Relaxed structures from a DFT study of gaseous ZnCl(NC4H8); name: chloro(pyrrolidino)zinc

They can include metastable forms and fragments. An ion may have rearranged or come apart. Learned potentials proposed many of the starting structures.

The neutral form of ZnCl(NC4H8) (4 C, 1 Cl, 8 H, 1 N and 1 Zn atoms, singlet), relaxed in ωB97X-D3(BJ):
15
pbc="F F F"
Zn -2.179 0.913 1.346
Cl -3.75 1.593 2.55
C 1.452 0.265 -0.395
C 0.928 -1.186 -0.261
C -0.602 -1.032 -0.132
N -0.781 0.318 0.382
C 0.183 1.14 -0.336
H 2.015 0.427 -1.327
H 2.122 0.512 0.441
H 1.34 -1.662 0.642
H 1.203 -1.816 -1.12
H -1.073 -1.155 -1.13
H -1.05 -1.784 0.537
H -0.162 1.365 -1.368
H 0.353 2.103 0.171

The cation of ZnCl(NC4H8) (4 C, 1 Cl, 8 H, 1 N and 1 Zn atoms, charge +1, doublet), relaxed in ωB97X-D3(BJ):
15
pbc="F F F"
Zn -2.439 0.937 1.019
Cl -4.222 1.625 1.756
C 1.479 0.245 -0.404
C 0.867 -1.148 -0.582
C -0.362 -1.093 0.328
N -0.781 0.3 0.331
C 0.244 1.138 -0.272
H 2.12 0.55 -1.242
H 2.08 0.298 0.518
H 1.549 -1.963 -0.302
H 0.555 -1.313 -1.625
H -1.206 -1.746 0.051
H -0.106 -1.342 1.38
H -0.151 1.444 -1.265
H 0.371 2.067 0.309

The anion of ZnCl(NC4H8) (4 C, 1 Cl, 8 H, 1 N and 1 Zn atoms, charge -1, doublet), relaxed in ωB97X-D3(BJ):
15
pbc="F F F"
Zn -2.159 0.173 1.602
Cl -2.132 2.226 2.639
C 1.251 0.354 -0.031
C 0.891 -1.136 -0.251
C -0.617 -1.094 -0.613
N -1.126 0.119 -0.021
C -0.089 1.094 -0.281
H 2.057 0.699 -0.703
H 1.588 0.527 1.004
H 1.039 -1.715 0.676
H 1.504 -1.611 -1.039
H -0.712 -1.072 -1.727
H -1.167 -1.983 -0.259
H -0.114 1.431 -1.346
H -0.213 1.989 0.349

The neutral form of Zn(NC4H8) (4 C, 8 H, 1 N and 1 Zn atoms, doublet), relaxed in ωB97X-D3(BJ):
14
pbc="F F F"
Zn 2.617 -1.097 0.123
C -0.239 1.162 -0.257
C -0.747 -0.127 -0.949
C -0.273 -1.262 -0.014
N 0.87 -0.729 0.721
C 0.479 0.648 1.01
H -1.055 1.862 -0.015
H 0.47 1.7 -0.907
H -1.84 -0.132 -1.086
H -0.293 -0.239 -1.946
H -1.081 -1.514 0.704
H -0.022 -2.191 -0.552
H 1.341 1.269 1.303
H -0.227 0.652 1.865

The cation of Zn(NC4H8) (4 C, 8 H, 1 N and 1 Zn atoms, charge +1, triplet), relaxed in ωB97X-D3(BJ):
14
pbc="F F F"
Zn 2.151 -1.728 1.784
C -0.283 1.178 -0.386
C -1.045 -0.11 -0.716
C -0.016 -1.197 -0.392
N 0.811 -0.652 0.673
C 0.548 0.769 0.833
H -0.94 2.031 -0.171
H 0.382 1.465 -1.215
H -1.927 -0.223 -0.067
H -1.385 -0.161 -1.759
H -0.424 -2.178 -0.096
H 0.663 -1.387 -1.249
H 1.493 1.318 0.983
H -0.028 0.876 1.777

The anion of Zn(NC4H8) (4 C, 8 H, 1 N and 1 Zn atoms, charge -1, singlet), relaxed in ωB97X-D3(BJ):
14
pbc="F F F"
Zn -1.329 -2.723 -0.164
C 1.17 0.238 -0.277
C 0.394 0.538 1.028
C -1.079 0.22 0.65
N -1.014 -0.723 -0.436
C 0.055 -0.218 -1.259
H 1.734 1.114 -0.648
H 1.893 -0.58 -0.123
H 0.727 -0.128 1.842
H 0.532 1.58 1.374
H -1.579 1.178 0.352
H -1.656 -0.184 1.505
H -0.26 0.669 -1.868
H 0.411 -0.982 -1.976
